Relaxed crystal structures

Mn3Ni (I4/mmm), relaxed in r2SCAN:
{"group": "I4/mmm", "cell": {"a": 3.76, "c": 7.3}, "sites": [["Ni", "2a", 0, 0, 0], ["Mn", "2b", 0, 0, 0.5], ["Mn", "4d", 0, 0.5, 0.25]]}

Mn3Ni (I4/mmm), relaxed in revTPSS:
{"group": "I4/mmm", "cell": {"a": 3.537, "c": 7.039}, "sites": [["Ni", "2a", 0, 0, 0], ["Mn", "2b", 0, 0, 0.5], ["Mn", "4d", 0, 0.5, 0.25]]}
